Relaxed point defects in Ta3Ga2N (P4132)

Each is one defect in a periodic cell, named by the atoms that it adds and removes. Nearby atoms may have rearranged, and its site needn't be the most stable one. Unless it was free, the lattice is the bulk crystal's, which may come from another functional.

One interstitial H atom (Ga16HN8Ta24), relaxed in r2SCAN with the lattice free:
49
Lattice="6.9921 6.9815 -0.0016 0.0044 6.9756 6.9979 6.9899 -6.9794 0.0081" pbc="T T T"
Ta 6.136 -2.062 0.322
Ta 6.121 4.914 0.314
Ga 7.457 0.533 0.415
Ga 0.503 0.485 0.476
Ta 8.427 3.174 0.842
Ta 8.417 -3.803 0.858
N 4.378 -0.869 0.868
N 11.362 -0.881 0.864
Ga 12.702 2.185 1.208
Ga 5.717 2.237 1.264
Ta 3.184 0.885 1.424
Ta 10.164 0.866 1.416
Ga 8.266 -1.167 2.071
Ta 3.808 4.362 2.052
Ta 10.798 4.367 2.055
Ga 8.255 5.718 2.223
Ta 5.582 -0.328 2.609
N 2.605 2.644 2.626
N 9.614 2.62 2.602
Ta 5.568 6.655 2.605
Ga 6.421 -3.097 2.935
Ga 6.512 3.969 3
Ta 7.878 1.42 3.159
Ta 7.881 8.415 3.165
H 7.9 -2.052 3.746
Ta 4.377 2.064 3.816
Ta 11.358 2.063 3.803
Ga 3.031 6.484 3.963
Ga 10.022 6.486 3.958
N 6.119 7.846 4.344
N 6.116 0.869 4.358
Ta 9.067 3.805 4.358
Ta 2.117 3.745 4.469
Ga 4.782 4.743 4.756
Ga 11.772 4.749 4.751
Ta 7.319 6.107 4.9
Ta 7.334 -0.815 4.951
Ta 6.69 2.603 5.554
Ta 6.668 9.563 5.57
Ga 9.237 1.266 5.72
Ga 9.245 8.225 5.71
N 7.869 4.364 6.101
Ta 4.927 7.294 6.106
Ta 11.914 7.296 6.121
N 7.842 11.355 6.113
Ga 3.983 3.01 6.504
Ga 3.988 9.985 6.499
Ta 9.63 5.545 6.638
Ta 2.631 5.561 6.674

One interstitial F atom (FGa32N16Ta48), relaxed in r2SCAN with the lattice free:
97
Lattice="-6.9994 -6.9839 -7.0158 -6.9734 -6.9935 6.9994 -6.9875 6.998 6.9899" pbc="T T T"
Ga -6.531 -6.482 -6.491
Ta -8.433 -7.319 -4.387
Ta -6.11 -5.572 -3.841
Ta -9.616 -4.934 -3.174
Ga -10.968 -7.484 -3.035
N -7.85 -6.124 -2.652
Ta -4.923 -3.183 -2.641
Ga -9.198 -2.257 -2.231
Ta -7.292 -4.386 -1.445
Ga -11.735 -5.775 -1.245
Ta -9.041 -6.699 -0.898
N -6.107 -2.637 -0.889
Ga -9.951 -4.019 -0.44
Ta -11.356 -8.428 -0.341
Ta -11.371 -1.412 -0.321
Ta -4.377 -1.424 -0.316
Ta -7.84 -2.078 0.319
Ga -6.539 -6.428 0.369
Ga -13.509 -6.51 0.471
Ga -6.473 0.444 0.474
Ta -12.531 -3.824 0.826
Ta -12.557 -10.796 0.87
N -9.605 -7.874 0.855
Ta -5.558 -3.815 0.877
N -9.607 -0.903 0.858
N -2.65 -0.863 0.894
Ga -8.254 -4.756 1.291
Ta -10.808 -6.147 1.445
Ta -10.819 0.845 1.412
Ta -3.813 0.925 1.452
Ta -10.202 -9.591 2.057
Ta -10.164 -2.628 2.067
Ta -3.173 -2.639 2.065
Ga -12.724 -8.252 2.218
Ga -12.733 -1.276 2.209
Ga -5.726 -1.276 2.245
Ta -15.416 -7.319 2.605
Ta -8.438 -7.284 2.614
N -11.37 -4.376 2.606
Ta -8.42 -0.346 2.613
N -11.351 2.618 2.59
Ga -14.457 -10.011 3.002
Ga -14.471 -3.026 2.974
Ga -7.471 -3.017 3.031
Ta -13.113 -5.576 3.162
Ta -6.125 -5.585 3.164
Ta -6.109 1.419 3.189
Ta -16.603 -4.928 3.793
Ta -9.631 -4.921 3.832
Ta -9.618 2.054 3.8
Ga -10.973 -7.48 3.991
Ga -10.968 -0.5 3.951
N -14.85 -6.133 4.357
N -7.908 -6.085 4.375
Ta -11.914 -3.185 4.354
Ta -4.921 -3.189 4.364
N -7.882 0.839 4.354
Ta -4.772 3.651 4.635
Ga -16.209 -2.232 4.727
Ga -9.218 -2.245 4.766
Ta -13.646 -7.882 4.911
Ta -13.664 -0.89 4.88
Ta -6.669 -0.881 4.937
Ta -14.308 -4.358 5.513
Ta -7.288 -4.393 5.589
Ta -7.308 2.531 5.592
Ga -18.734 -5.721 5.712
Ga -11.758 -5.711 5.719
Ga -11.713 1.271 5.692
Ta -16.044 -6.707 6.088
N -13.11 -2.612 6.09
N -6.114 -2.63 6.127
Ta -9.058 0.299 6.127
N -6.169 4.372 6.126
Ta -9.086 -6.656 6.157
Ga -17.018 -3.965 6.469
Ga -10.004 -3.976 6.53
Ga -9.988 3.033 6.491
Ta -11.347 -1.436 6.629
Ta -14.849 -2.068 7.292
Ta -7.859 -2.078 7.332
Ta -7.876 4.922 7.303
Ta -12.568 -3.826 7.819
N -9.617 -0.899 7.879
Ga -15.281 -4.915 8.087
Ga -8.263 -4.755 8.282
Ga -8.255 2.217 8.257
Ta -10.804 0.874 8.414
Ga -12.725 -1.097 8.955
Ta -10.185 -2.645 9.062
N -11.357 2.605 9.619
N -11.443 -4.279 9.689
Ga -14.697 -3.274 9.751
F -13.232 -2.253 10.68
Ga -10.956 -0.53 10.972
Ga -16.166 -2.209 11.719
Ta -13.674 -0.692 12.036

One interstitial He atom (Ga32HeN16Ta48), relaxed in r2SCAN with the lattice free:
97
Lattice="6.9998 6.9822 -6.9718 -7.0004 6.9808 -6.9738 -6.9983 7.0029 6.9939" pbc="T T T"
Ta -1.423 13.655 -11.327
Ga -0.469 10.973 -10.938
Ta -2.621 16.041 -10.134
Ta 2.054 10.797 -9.612
Ga -2.218 11.733 -9.203
Ta 0.329 13.106 -9.037
Ta -0.312 9.596 -8.397
Ga 2.21 8.26 -8.22
Ga -4.762 15.206 -8.22
N -6.1 11.36 -7.828
N 0.876 11.354 -7.843
Ta -2.056 14.303 -7.845
N -6.11 18.35 -7.824
Ga -3.004 9.98 -7.457
Ga 3.954 9.976 -7.47
Ga -3.025 16.99 -7.449
Ta -4.241 12.502 -7.341
Ta -0.888 11.903 -6.663
Ga -6.51 7.47 -6.498
Ga 0.478 7.465 -6.472
Ga -6.575 14.707 -6.457
He -6.432 12.618 -6.325
N 4.379 6.117 -6.097
Ta -5.54 10.139 -6.13
Ta 1.422 10.155 -6.091
N -2.599 13.119 -6.073
Ta -5.559 17.202 -6.06
Ga -1.267 9.215 -5.705
Ta -3.818 7.851 -5.541
Ta 3.179 7.857 -5.543
Ta -3.837 14.828 -5.535
Ta -3.166 11.355 -4.901
Ga -5.721 5.739 -4.746
Ga 1.267 5.712 -4.737
Ga -5.548 12.784 -4.476
Ta -1.422 6.673 -4.357
N -4.368 9.612 -4.36
Ta -8.435 13.671 -4.358
N 2.615 9.596 -4.343
Ta -1.409 13.659 -4.345
N -4.354 16.585 -4.347
Ga -7.444 11.012 -4.027
Ga -0.468 10.963 -3.971
Ta -6.116 8.428 -3.8
Ta 0.876 8.409 -3.788
Ta -6.13 15.412 -3.792
Ta -2.62 9.054 -3.156
Ta -9.623 16.043 -3.155
Ta -2.607 16.052 -3.162
Ga -3.975 6.509 -2.997
Ga 3.024 6.496 -3.012
Ga -10.971 13.487 -2.994
Ga -3.869 13.535 -2.882
Ta 2.077 3.794 -2.623
N -7.867 7.874 -2.619
N -0.87 7.856 -2.595
Ta -4.918 10.808 -2.592
Ta 2.08 10.802 -2.597
N -7.88 14.853 -2.603
Ga -2.242 4.757 -2.238
Ga -9.203 11.745 -2.233
Ga -2.195 11.729 -2.21
Ta 0.318 6.087 -2.052
Ta 0.335 13.104 -2.05
Ta -6.674 13.13 -2.013
Ta -0.324 2.621 -1.439
Ta -7.32 9.624 -1.425
Ta -0.319 9.637 -1.418
Ga -4.765 8.25 -1.256
Ga -11.76 15.243 -1.253
N -6.123 11.364 -0.859
Ta -2.061 14.299 -0.853
Ta -2.054 7.318 -0.843
Ta -9.067 14.304 -0.85
Ga -3.036 10.011 -0.483
Ta -4.359 5.543 -0.323
Ta -11.363 12.565 -0.306
Ta -4.377 12.56 -0.279
Ta -1.047 4.849 0.271
Ta -7.868 11.917 0.336
Ta -0.866 11.938 0.337
Ga -6.517 7.477 0.484
N -2.661 6.131 0.897
Ta -5.57 10.171 0.886
N -9.616 13.109 0.888
Ga -1.265 2.219 1.253
Ga -8.27 9.227 1.263
Ga -1.333 9.302 1.296
Ta -3.831 7.873 1.427
Ta -3.198 4.356 2.078
Ta -10.166 11.374 2.083
Ta -3.174 11.369 2.077
Ga -5.727 5.729 2.229
N -4.373 9.614 2.626
Ga -7.479 10.968 3.022
Ta -6.122 8.416 3.17
N -7.856 7.869 4.375

One interstitial O atom (Ga32N16OTa48), relaxed in r2SCAN with the lattice free:
97
Lattice="6.9969 6.9969 6.9856 -6.9856 6.9969 -6.9969 -6.9969 6.9856 6.9969" pbc="T T T"
N -4.389 9.597 -4.354
Ta -6.151 8.384 -3.848
Ga -3.981 6.509 -3.035
Ta -4.955 10.702 -2.616
Ga -9.239 11.746 -2.24
Ta -7.324 9.57 -1.428
Ga -4.758 8.236 -1.268
Ta -2.059 7.317 -0.895
N -6.169 11.306 -0.828
Ga -2.996 3.029 -0.493
Ga -3.009 10.013 -0.488
Ta -4.365 5.571 -0.329
Ta -11.359 12.554 -0.324
Ta -4.381 12.52 -0.225
Ta -0.86 4.934 0.307
Ta -7.905 11.905 0.327
Ta -0.864 11.913 0.298
Ga -6.506 7.466 0.476
N -2.609 6.117 0.858
Ta -5.57 10.151 0.907
N -9.631 13.122 0.883
N -2.644 13.086 0.88
Ga -1.27 2.227 1.258
Ga -8.259 9.216 1.262
Ga -1.259 9.22 1.253
Ta -3.799 7.861 1.427
Ta -10.818 14.875 1.425
Ta -3.813 14.862 1.405
Ta -3.172 4.375 2.058
Ga 1.264 5.731 2.148
Ta -3.15 11.324 2.094
Ta -10.173 11.358 2.065
Ga -5.706 5.722 2.222
Ga -5.729 12.717 2.241
Ga 1.268 12.717 2.208
Ta -1.417 6.665 2.612
N -4.353 9.594 2.633
N 2.627 9.628 2.617
Ta -8.424 13.676 2.616
Ta -1.426 13.654 2.588
Ga -0.477 3.969 3.008
Ga -7.473 10.969 3.011
Ga -0.47 10.963 3.006
Ta -6.117 8.413 3.175
Ta 0.869 8.42 3.174
Ta -6.103 15.416 3.16
Ga 3.256 6.748 3.729
Ta -2.6 9.052 3.82
Ta -2.617 16.048 3.787
Ta -9.61 16.058 3.813
Ga -3.98 6.516 3.98
Ga -3.963 13.494 3.968
N -0.884 14.841 4.341
N -0.892 7.834 4.388
Ta -4.921 10.802 4.361
Ta 2.076 10.829 4.362
N -7.856 14.866 4.36
Ta -4.907 17.803 4.353
O 2.195 5.688 4.79
Ga -2.22 11.746 4.757
Ga -9.219 11.769 4.756
Ta -6.669 13.11 4.906
Ta 0.324 13.113 4.909
Ta 0.213 6.097 4.954
Ta -7.305 16.615 5.544
Ta -7.305 9.606 5.562
Ta -0.31 9.614 5.561
Ga -4.769 8.258 5.728
Ga 2.239 8.33 5.721
Ga -4.756 15.253 5.694
Ta 4.927 7.303 6.116
N -6.117 11.357 6.098
N 0.879 11.377 6.105
Ta -2.065 14.299 6.105
N -6.098 18.355 6.106
Ta -2.106 7.329 6.15
Ga -3.018 10.008 6.511
Ga -3.012 16.998 6.494
Ta -4.374 12.554 6.646
Ta -0.872 11.912 7.293
Ga -6.505 14.479 7.448
Ga -6.523 7.46 7.466
Ga 0.476 7.469 7.462
Ta 1.441 10.17 7.845
N -2.629 13.105 7.847
Ta -5.573 10.168 7.86
Ta -5.563 17.167 7.857
Ga -1.265 9.219 8.254
Ta -3.809 14.895 8.361
Ta -3.186 11.347 9.054
N 2.625 9.619 9.593
Ta -1.376 13.666 9.565
Ga -0.463 10.97 9.981
Ta -2.58 16.099 10.793
N -0.862 14.846 11.354
Ga -2.16 11.742 11.743
Ta 0.339 13.101 11.906

One interstitial B atom (BGa32N16Ta48), relaxed in r2SCAN with the lattice free:
97
Lattice="7.062 6.9874 -6.9475 -7.0624 6.9515 -6.9838 -7.0261 6.9484 6.9443" pbc="T T T"
Ta -1.456 13.591 -11.369
Ga -0.475 10.949 -10.917
Ta -2.649 15.962 -10.162
Ta 2.099 10.753 -9.56
N -0.912 14.762 -9.591
Ga -2.261 11.694 -9.2
Ta 0.314 13.044 -9.014
Ta -0.33 9.582 -8.389
Ga -4.782 8.25 -8.218
Ga -4.767 15.155 -8.236
N -6.056 18.268 -7.887
N 0.891 11.316 -7.824
Ta -2.093 14.212 -7.83
Ga 4.008 9.959 -7.468
Ga -3.049 9.974 -7.427
Ga -3.016 16.905 -7.449
Ta -4.396 12.482 -7.288
Ta -0.879 11.85 -6.64
Ga -6.543 7.446 -6.504
Ga 0.476 7.443 -6.486
Ga -6.558 14.398 -6.504
N -2.62 6.078 -6.085
Ta 1.456 10.117 -6.101
N -2.627 13.027 -6.075
Ta -5.541 17.07 -6.104
Ta -5.646 10.16 -6.049
Ga -1.304 9.164 -5.71
Ga -8.275 16.162 -5.714
Ta 3.219 7.777 -5.571
Ta -3.848 7.812 -5.524
Ta -3.83 14.751 -5.518
Ga 1.288 5.703 -4.751
Ta -3.227 11.339 -4.83
Ga -5.813 12.677 -4.758
Ga -5.746 5.675 -4.746
N -4.415 9.511 -4.372
N 2.699 9.562 -4.396
Ta -8.506 13.621 -4.401
Ta -1.384 13.612 -4.356
Ta -1.452 6.668 -4.318
N -4.368 16.51 -4.345
Ga -7.682 10.903 -4.057
Ga -0.346 10.866 -4.078
Ga -0.478 3.979 -3.967
Ta -6.251 8.302 -3.848
Ta 0.946 8.373 -3.812
Ta -6.171 15.348 -3.82
Ta -9.687 15.99 -3.19
Ta -2.597 15.976 -3.17
Ta -2.667 9.139 -3.09
Ga -4.014 6.482 -3
Ga 3.052 6.474 -3.016
Ga -11.011 13.444 -3.034
Ga -3.965 13.367 -2.996
Ta -5.326 10.729 -2.86
N -0.875 7.898 -2.652
Ta 2.091 3.82 -2.615
Ta 2.163 10.759 -2.629
N -7.95 14.811 -2.641
Ga -2.244 4.746 -2.234
Ga -9.315 11.681 -2.23
Ga -1.615 11.758 -2.235
B -3.46 11.21 -2.137
Ta -6.79 13.06 -2.087
Ta 0.336 6.131 -2.041
Ta 0.509 13.164 -2.036
Ta -0.314 2.621 -1.438
Ta -7.434 9.508 -1.439
Ta -0.187 9.525 -1.408
Ga -4.837 8.213 -1.277
Ga -4.775 15.128 -1.286
N 0.892 4.356 -0.869
Ta -2.086 7.298 -0.906
N -6.214 11.227 -0.929
Ta -9.125 14.246 -0.879
Ta -2.001 14.232 -0.877
Ga -2.957 9.933 -0.423
Ta -4.479 12.406 -0.4
Ta -4.409 5.528 -0.342
Ta -11.413 12.488 -0.328
Ta -0.899 4.905 0.287
Ta -7.902 11.85 0.31
Ta -0.671 11.895 0.342
Ga -6.576 7.41 0.463
N -2.595 12.948 0.728
N -2.642 6.107 0.831
Ta -5.633 10.099 0.885
Ga -1.3 2.187 1.199
Ga -8.325 9.158 1.248
Ta -3.834 7.844 1.388
Ta -3.207 4.354 2.025
Ta -10.216 11.279 2.05
Ta -3.184 11.333 2.006
Ga -5.722 5.707 2.213
N -4.366 9.578 2.591
Ta -6.124 8.385 3.141
N -7.88 7.835 4.331

One interstitial Zn atom (Ga32N16Ta48Zn), relaxed in r2SCAN with the lattice free:
97
Lattice="7.0657 6.9891 6.9553 -7.0598 6.9954 -6.9674 -7.0863 6.9835 6.9818" pbc="T T T"
Ga -6.562 7.47 -6.449
Ta -6.13 8.344 -3.79
Ga -4.026 6.483 -3.008
Ta -5.027 10.837 -2.681
Ga -9.376 11.737 -2.229
Ta -7.364 9.52 -1.393
Ga -4.82 8.248 -1.269
Ta -2.137 7.314 -0.898
N -6.213 11.321 -0.917
Ga -3.08 10.005 -0.484
Ta -4.402 5.514 -0.334
Ta -11.508 12.529 -0.29
Ta -4.48 12.53 -0.287
Ta -1.119 4.894 0.222
Ta -7.944 11.907 0.315
Ta -0.868 11.877 0.328
Ga -6.572 7.447 0.483
Ga 0.455 7.44 0.507
Ga -6.61 14.42 0.499
N -2.661 13.053 0.847
N -2.737 6.152 0.896
Ta -5.653 10.161 0.881
N -9.73 13.082 0.882
Ga -1.331 2.182 1.209
Ga -8.295 9.223 1.274
Ga -1.326 9.191 1.253
Ta -3.928 7.882 1.42
Ta -3.883 14.787 1.433
Ta -10.93 14.851 1.439
Ta -10.281 11.295 2.046
Ta -3.313 4.341 2.074
Ta -3.234 11.339 2.052
Ga 2.258 5.955 2.227
Ga 1.289 12.665 2.218
Ga -5.807 12.699 2.261
Ga 0.22 5.289 2.354
N 2.64 2.618 2.601
N -4.46 9.621 2.633
Ta -8.531 13.633 2.629
Ta -1.442 13.624 2.592
N -4.46 16.552 2.604
Ta -1.728 6.726 2.736
N 2.649 9.561 2.654
Ga -0.487 10.927 2.984
Ga -7.559 10.965 3.026
Ta 0.88 8.327 3.124
Zn -0.785 3.503 3.162
Ta -6.201 8.415 3.202
Ta -6.187 15.36 3.187
Ta -2.732 9.077 3.829
Ta -2.757 15.949 3.818
Ta -9.75 16.011 3.831
Ga -4.127 6.493 4.011
Ga -4.027 13.433 3.984
Ga 3.22 6.572 4.237
N -0.904 7.907 4.336
Ta 2.084 10.76 4.329
N -0.886 14.808 4.308
N -7.923 7.846 4.415
Ta -5.006 10.8 4.403
N -7.967 14.834 4.366
Ta -5.001 17.747 4.377
Ga -9.361 11.74 4.707
Ga -2.228 11.714 4.735
Ga -9.278 18.665 4.728
Ta 0.296 6.125 4.911
Ta 0.339 13.08 4.887
Ta -6.785 13.066 4.987
Ta -0.326 9.586 5.517
Ta -7.409 9.631 5.58
Ta -7.416 16.572 5.563
Ga -4.832 15.174 5.75
Ga -4.854 8.249 5.758
Ga 2.189 8.264 5.76
Ta -2.126 7.246 6.046
Ta 5.008 7.274 6.124
N 0.896 11.336 6.086
Ta -2.059 14.272 6.084
N -6.195 18.306 6.124
N -6.194 11.434 6.217
Ga 3.99 9.979 6.445
Ga -3.05 9.942 6.492
Ga -3.041 16.969 6.461
Ta -4.22 12.472 6.644
Ta -0.873 11.859 7.254
Ta 1.435 10.114 7.823
Ta -5.646 10.233 7.876
N -2.544 13.105 7.888
Ta -5.649 17.117 7.856
Ga -1.265 9.151 8.209
Ta -3.696 15.003 8.357
Ta -3.023 11.166 8.988
Ga 1.252 12.695 9.176
Ta -1.392 13.641 9.604
Ga -0.434 10.914 9.959
Ta -2.583 16.041 10.779
Ta 0.309 13.061 11.898

One interstitial C atom (CGa32N16Ta48), relaxed in r2SCAN with the lattice free:
97
Lattice="-7.0068 -6.9993 -6.9921 -7.043 -6.9704 6.9994 -6.9916 6.9551 -6.9632" pbc="T T T"
Ga -12.751 -1.289 -11.771
Ga -10.992 -0.509 -10.033
Ta -11.972 -3.2 -9.613
Ga -16.245 -2.265 -9.209
Ga -9.343 -2.238 -9.125
Ta -13.687 -0.904 -9.057
Ta -14.349 -4.378 -8.417
Ga -11.702 1.22 -8.288
N -13.139 -2.639 -7.852
Ta -9.04 0.278 -7.877
Ga -17.041 -4.026 -7.462
Ga -9.876 2.987 -7.53
Ga -10.038 -4.022 -7.45
Ta -11.381 -1.446 -7.302
Ta -14.893 -2.099 -6.665
Ta -7.876 -2.089 -6.663
Ta -7.842 4.916 -6.693
Ga -20.54 -6.518 -6.522
Ga -13.528 -6.545 -6.512
Ta -12.59 -3.824 -6.11
N -9.617 -0.889 -6.114
Ga -15.276 -4.788 -5.73
Ga -8.252 -4.767 -5.737
Ga -8.239 2.206 -5.713
Ta -10.814 -6.106 -5.574
Ta -10.79 0.863 -5.572
Ta -17.84 -6.174 -5.547
Ta -10.187 -2.63 -4.927
Ga -12.695 -8.224 -4.751
Ga -5.735 -1.286 -4.758
Ga -12.752 -1.228 -4.763
Ta -15.441 -7.308 -4.394
Ta -8.43 -7.298 -4.408
N -18.39 -4.388 -4.372
N -11.39 -4.364 -4.372
Ta -8.432 -0.336 -4.358
N -4.421 2.605 -4.399
Ga -14.484 -3.02 -3.992
Ga -7.481 -3.017 -3.993
Ga -7.496 3.972 -3.979
Ta -6.119 -5.568 -3.853
Ta -13.13 -5.557 -3.819
Ta -6.151 1.409 -3.813
Ga -14.665 -9.854 -3.721
Ta -16.624 -4.936 -3.194
Ta -9.642 -4.925 -3.19
Ta -9.625 2.058 -3.165
Ga -10.979 -7.456 -3.02
Ga -10.989 -0.49 -3.015
Ga -3.999 -0.495 -3.019
N -7.894 -6.13 -2.66
Ta -11.928 -10.155 -2.565
N -14.891 -6.139 -2.636
Ta -11.944 -3.165 -2.628
Ta -4.896 -3.218 -2.616
N -7.889 0.858 -2.6
Ga -16.233 -2.221 -2.256
Ga -9.226 -2.234 -2.232
Ta -13.696 -7.864 -2.072
Ta -6.717 -0.926 -2.054
Ta -13.704 -0.83 -2.089
Ta -7.311 -4.377 -1.521
Ta -14.35 -11.37 -1.419
Ta -14.328 -4.386 -1.441
Ga -11.794 -5.73 -1.263
Ga -11.789 1.246 -1.289
Ga -4.795 1.259 -1.269
N -13.175 -9.595 -0.855
Ta -9.079 -6.654 -0.885
N -13.174 -2.616 -0.915
N -6.127 -2.6 -0.892
Ta -2.054 0.335 -0.914
Ta -9.064 0.278 -0.838
Ga -10.081 -3.942 -0.533
Ta -4.331 -1.388 -0.361
Ta -11.392 -8.411 -0.332
Ta -11.432 -1.427 -0.326
Ga -6.522 -6.482 0.398
Ga -13.565 -6.513 0.487
Ta -7.842 -2.24 0.466
Ta -5.304 -3.84 0.598
N -9.62 -0.954 0.835
N -2.616 -0.862 0.849
Ta -12.596 -10.797 0.856
N -9.646 -7.863 0.863
Ta -12.62 -3.813 0.853
Ga -8.601 -4.89 1.232
Ta -10.933 -6.173 1.453
C -7.028 -3.837 1.7
Ta -10.201 -9.595 2.047
Ta -3.175 -2.625 2.023
Ta -10.305 -2.573 2.099
Ta -8.476 -7.298 2.614
N -4.396 -4.306 2.607
Ta -6.225 -5.357 3.03
Ta -9.76 -4.908 3.836
N -7.926 -6.025 4.298

One interstitial Fe atom (FeGa32N16Ta48, net moment 1.5 μB), relaxed in r2SCAN with the lattice free:
97
Lattice="-7.018 -7.0103 -7.0152 -6.9915 -7.0131 6.9916 -6.9887 7.0074 6.9888" pbc="T T T"
Ta -8.423 -7.348 -4.377
Ta -6.087 -5.597 -3.841
Ta -9.579 -4.881 -3.197
Ga -10.978 -7.481 -3.038
N -7.859 -6.149 -2.676
Ta -4.918 -3.204 -2.597
Fe -7.599 -2.631 -2.379
Ga -11.768 -5.725 -1.294
Ta -7.185 -4.654 -1.317
Ta -9.09 -6.718 -0.909
N -6.146 -2.631 -0.925
Ga -9.961 -4.011 -0.514
Ta -11.359 -8.434 -0.361
Ta -11.444 -1.428 -0.324
Ta -4.348 -1.428 -0.309
Ta -7.819 -2.057 0.302
Ga -13.506 -6.55 0.444
Ga -13.485 0.446 0.446
Ga -6.494 0.513 0.52
Ta -12.536 -10.847 0.768
N -9.621 -0.897 0.828
N -9.616 -7.884 0.856
Ta -12.573 -3.841 0.854
Ta -5.53 -3.834 0.873
N -2.587 -0.886 0.877
Ga -15.25 -4.794 1.234
Ga -8.238 -4.795 1.27
Ta -10.81 -6.137 1.403
Ta -10.816 0.873 1.394
Ta -3.795 0.864 1.44
Ta -10.205 -9.632 2.048
Ta -10.164 -2.642 2.008
Ta -3.149 -2.631 2.072
Ga -12.725 -1.284 2.223
Ga -5.705 -1.276 2.221
Ga -12.727 -8.263 2.252
Ga -14.483 -10.188 2.501
N -11.384 -11.378 2.592
Ta -15.41 -7.394 2.634
Ta -8.424 -7.344 2.615
N -11.356 -4.391 2.597
Ta -8.426 -0.323 2.588
N -4.332 2.588 2.625
Ga -14.47 -3.03 2.989
Ga -7.456 -3.019 2.979
Ta -13.121 -5.557 3.123
Ta -6.112 -5.572 3.165
Ta -6.124 1.419 3.153
Ta -16.589 -4.926 3.789
Ta -9.597 -4.93 3.788
Ta -9.622 2.069 3.784
Ga -10.972 -0.489 3.942
Ga -10.942 -7.48 3.975
Ta -11.905 -3.177 4.334
N -7.866 0.873 4.343
Ta -5.009 3.804 4.301
N -14.889 -6.126 4.353
N -7.862 -6.137 4.351
Ta -4.899 -3.185 4.372
Ga -16.702 -9.1 4.721
Ga -16.212 -2.238 4.731
Ga -9.216 -2.224 4.695
Ga -9.231 4.765 4.754
Ta -13.657 -0.888 4.919
Ta -6.658 -0.866 4.892
Ta -13.529 -7.62 5.027
Ta -14.282 -4.379 5.544
Ta -7.301 -4.374 5.516
Ta -7.317 2.612 5.552
Ga -18.755 -5.713 5.716
Ga -11.703 -5.693 5.745
Ga -11.69 1.233 5.716
Ta -16.054 -6.678 6.125
Ta -9.047 -6.703 6.101
N -13.086 -2.634 6.115
N -6.11 -2.598 6.093
Ta -9.056 0.327 6.085
N -6.117 4.344 6.099
Ga -16.978 -3.983 6.476
Ga -9.996 -3.955 6.459
Ga -9.988 3.022 6.505
Ta -11.313 -1.459 6.652
Ta -7.908 -2.058 7.201
Ta -14.867 -2.09 7.296
Ta -7.837 4.931 7.31
Ga -13.456 0.426 7.498
Ta -12.549 -3.808 7.888
N -9.584 -0.842 7.878
Ga -8.292 -4.923 8.116
Ga -15.259 -4.779 8.229
Ta -10.77 0.882 8.415
Ta -10.171 -2.634 9.03
Ga -12.742 -1.312 9.205
N -11.333 2.632 9.622
Ga -14.506 -3.043 9.985
Ga -11.085 -0.344 10.909
Ta -13.685 -0.893 11.901
